Relaxed surfaces of GaAl2P3 (Imm2)

Miller indices refer to the conventional cell with roughly a = 3.9 Å, b = 11.6 Å, c = 5.5 Å. A slab's termination, or an adsorbate's site, needn't be the most stable one. Unless it was free, the lattice is the bulk crystal's, which may come from another functional.

A (010) slab (6 Al, 3 Ga and 9 P atoms), relaxed in r2SCAN with the first 6 atoms held:
18
Lattice="3.8693 0 0 0 5.4705 0 0 0 29.4188" pbc="T T F"
Al 1.935 2.736 12.775
P 0 4.103 12.774
Al 0 0 14.711
P 1.935 1.368 14.712
Ga 1.935 2.735 16.645
P 0 4.102 16.645
P 1.935 1.487 6.809
Al 0 0.377 7.408
Al 1.935 2.712 8.827
P 0 4.08 8.923
P 1.935 1.386 10.825
Ga 0 0.009 10.859
Al 0 0.013 18.557
P 1.935 1.389 18.596
P 0 4.092 20.496
Al 1.935 2.727 20.59
Ga 0 0.39 22.002
P 1.935 1.502 22.617

A (100) slab (12 Al, 6 Ga and 18 P atoms), relaxed in r2SCAN:
36
Lattice="5.4705 0 0 0 11.6079 0 0 0 23.6134" pbc="T T F"
P 4.061 1.928 6.793
P 4.044 5.804 6.787
P 4.061 9.679 6.793
Ga 5.175 0 7.415
Al 5.167 3.874 7.399
Al 5.167 7.734 7.399
Al 2.832 1.935 8.811
Ga 2.83 5.804 8.825
Al 2.832 9.673 8.811
P 1.467 0 8.93
P 1.461 3.871 8.921
P 1.461 7.737 8.921
P 4.171 1.935 10.803
P 4.174 5.804 10.811
P 4.171 9.673 10.803
Ga 0.078 0 10.874
Al 0.083 3.868 10.875
Al 0.083 7.74 10.875
Al 2.818 1.936 12.739
Ga 2.814 5.804 12.739
Al 2.818 9.672 12.739
P 1.439 0 12.802
P 1.435 3.869 12.81
P 1.435 7.739 12.81
P 4.196 1.933 14.692
P 4.202 5.804 14.684
P 4.196 9.675 14.692
Ga 0.095 0 14.788
Al 0.097 3.869 14.802
Al 0.097 7.739 14.802
Al 2.432 1.93 16.214
Ga 2.44 5.804 16.198
Al 2.432 9.678 16.214
P 1.309 0 16.827
P 1.326 3.875 16.821
P 1.326 7.732 16.821

A (132) slab (12 Al, 6 Ga and 18 P atoms), relaxed in r2SCAN with the first 12 atoms held:
36
Lattice="6.7015 0 0 -0.0013 9.477 0 0 0 23.6139" pbc="T T F"
Ga 3.352 0.001 10.84
P 5.584 0.791 10.839
Al 5.584 3.16 10.84
P 1.119 3.95 10.841
Al 1.118 6.319 10.84
P 3.351 7.11 10.839
Al 0.002 0.002 12.775
P 2.235 0.792 12.773
Ga 2.235 3.161 12.774
P 4.467 3.95 12.773
Al 4.467 6.32 12.774
P 0.002 7.109 12.775
P 5.684 0.726 6.809
P 1.209 3.875 6.807
P 3.457 7.037 6.8
Ga 5.881 2.949 7.406
Al 1.422 6.107 7.392
Al 3.648 9.264 7.399
Al 6.671 0.02 8.839
Al 2.205 3.179 8.839
Ga 4.442 6.339 8.842
P 2.208 0.808 8.913
P 4.44 3.97 8.916
P 6.679 7.125 8.908
P 5.563 0.809 14.702
P 1.089 3.968 14.702
P 3.329 7.128 14.701
Al 3.326 0.023 14.774
Al 5.552 3.183 14.779
Ga 1.094 6.336 14.768
Al 2.536 2.949 16.21
Al 4.771 6.11 16.218
Ga 0.299 9.262 16.216
P 2.331 0.719 16.803
P 4.564 3.885 16.807
P 0.112 7.037 16.814

A (141) slab (10 Al, 5 Ga and 15 P atoms), relaxed in r2SCAN with the first 12 atoms held:
30
Lattice="6.7006 0 0 1.1185 8.5792 0 0 0 24.4492" pbc="T T F"
Ga 2.235 2.326 10.355
P 6.703 7.853 10.534
Al 4.469 7.271 11.068
P 1.118 4.216 11.244
Al 5.585 3.635 11.779
P 2.233 0.582 11.957
Ga 0 0 12.492
P 4.468 5.527 12.671
Al 2.235 4.944 13.205
P 5.584 1.889 13.381
Al 3.351 1.308 13.916
P 1.117 6.835 14.094
P 5.851 8.082 7.133
P 6.472 5.932 7.507
Al 3.735 8.426 8.027
P 1.268 1.707 8.275
Ga 4.775 4.877 8.636
Al 5.812 0.883 8.816
P 3.207 6.479 9.186
Al 0.959 5.949 9.599
P 4.557 2.826 9.749
Ga 5.593 6.126 14.659
P 2.213 3.221 14.793
Al 6.707 2.661 15.449
P 4.473 8.056 15.523
Al 2.158 8.017 15.775
Ga 3.92 3.282 16.372
P 5.751 4.619 16.426
Al 4.618 0.929 16.812
P 0.168 0.972 17.196
